Relaxed structures from a DFT study of the aqueous cleavage of the Ge-Ge bond of GeH(GeH3)(OH)-GeH3 (a cluster model of germanium) by HF2⁻; 3 further explicit waters

They can include metastable forms and fragments. Learned potentials proposed many of the starting structures.

The reactants' complex (2 F, 3 Ge, 15 H and 4 O atoms, charge -1, singlet), relaxed in B3LYP-D4 in a continuum of water:
24
pbc="F F F"
O 0.38 1.593 -0.301
Ge 1.875 0.575 -0.634
Ge 2.182 -1.018 1.193
Ge 1.621 -0.472 -2.824
F -1.822 0.636 -1.504
F -1.912 -1.492 -0.653
O -0.876 1.369 2.14
O -1.558 -1.343 2.025
O -3.11 2.015 0.505
H -0.405 1.249 -0.791
H 3.01 1.626 -0.625
H 1.214 -2.21 1.054
H 3.626 -1.564 1.156
H 1.945 -0.348 2.562
H 0.558 -1.585 -2.765
H 1.194 0.568 -3.88
H 2.963 -1.097 -3.257
H -1.683 -1.44 1.053
H -0.327 1.468 1.325
H -1.083 0.407 2.169
H -0.771 -1.873 2.223
H -1.87 -0.493 -1.071
H -2.741 1.56 -0.281
H -2.412 1.871 1.182

The products' complex (2 F, 3 Ge, 15 H and 4 O atoms, charge -1, singlet), relaxed in B3LYP-D4 in a continuum of water:
24
pbc="F F F"
O 1.875 0.625 -0.688
Ge 1.761 -1.126 -0.142
Ge -0.481 -2.045 0.091
Ge -1.674 2.188 1.259
F 1.943 -1.635 -2.007
F 1.704 -0.431 1.721
O -0.127 1.535 -2.316
O -0.098 -0.571 3.676
O -0.027 -0.898 -3.713
H 1.827 1.185 0.105
H 3.11 -1.79 0.179
H -1.479 -0.88 0.226
H -0.561 -2.913 1.362
H -0.867 -2.903 -1.128
H -2.286 1.168 2.236
H -2.292 1.981 -0.136
H -1.99 3.613 1.747
H -0.153 1.992 1.184
H -0.916 1.617 -1.758
H 0.583 1.22 -1.7
H -0.899 -0.148 3.332
H 0.545 -0.519 2.929
H -0.187 -0.013 -3.318
H 0.689 -1.254 -3.142

An intermediate (2 F, 3 Ge, 15 H and 4 O atoms, charge -1, singlet), relaxed in B3LYP-D4 in a continuum of water:
24
pbc="F F F"
O 0.028 0.32 2.05
Ge 1.308 1.012 0.985
Ge 0.413 2.388 -0.821
Ge 1.681 -1.356 -2.125
F 2.107 2.188 2.116
F -2.82 -0.286 -0.713
O -2.379 1.365 1.375
O -0.489 -2.329 1.899
O -1.247 -2.056 -0.666
H -2.58 0.818 0.581
H 2.375 -0.079 0.841
H 1.59 2.983 -1.607
H -0.406 3.509 -0.155
H -0.481 1.534 -1.727
H 2.332 0.102 -2.22
H 2.021 -1.755 -3.639
H 2.992 -2.04 -1.511
H -2.092 -1.08 -0.696
H -2.236 2.261 1.032
H -0.858 0.732 1.864
H 0.337 -2.829 1.981
H -0.232 -1.377 2.019
H -0.394 -1.808 -1.143
H -0.97 -2.219 0.28

An intermediate (2 F, 3 Ge, 15 H and 4 O atoms, charge -1, singlet), relaxed in B3LYP-D4 in a continuum of water:
24
pbc="F F F"
O 0.319 1.517 0.032
Ge 1.598 -0.045 1.272
Ge -0.371 -1.457 1.544
Ge 3.054 -0.202 -0.675
F 2.702 -1.161 2.367
F -0.772 0.487 -2.059
O -2.114 1.985 1.286
O -3.101 0.885 -1.023
O 0.01 -1.988 -2.207
H -0.062 1.114 -0.804
H 1.733 1.186 2.187
H 0.027 -2.913 1.218
H -1.549 -1.053 0.644
H -0.83 -1.412 3.018
H 3.199 -1.686 -1.07
H 2.522 0.585 -1.886
H 4.457 0.331 -0.311
H -0.477 1.767 0.557
H -2.392 2.913 1.32
H -2.566 1.609 0.487
H -3.498 0.018 -0.851
H -2.221 0.687 -1.463
H -0.276 -1.037 -2.127
H 0.608 -2.131 -1.459

An intermediate (2 F, 3 Ge, 15 H and 4 O atoms, charge -1, singlet), relaxed in B3LYP-D4 in a continuum of water:
24
pbc="F F F"
O -2.018 0.089 -2.62
Ge -1.148 -0.446 -0.885
Ge -2.63 0.828 0.567
Ge 1.068 0.432 -1.393
F -1.089 -0.892 -4.56
F -0.291 -1.234 0.957
O 2.179 -2.266 1.136
O 0.45 0.452 2.811
O 3.126 0.212 2.249
H -1.507 -0.433 -3.677
H -1.459 -1.919 -1.189
H -3.732 1.543 -0.245
H -3.303 -0.087 1.611
H -1.819 1.901 1.324
H 2.053 -0.692 -1.776
H 0.985 1.421 -2.577
H 1.645 1.184 -0.177
H -2.024 1.052 -2.737
H 2.639 -1.482 1.504
H 1.253 -1.946 1.025
H 0.029 1.3 2.605
H 0.117 -0.17 2.109
H 2.18 0.396 2.475
H 3.294 0.755 1.463
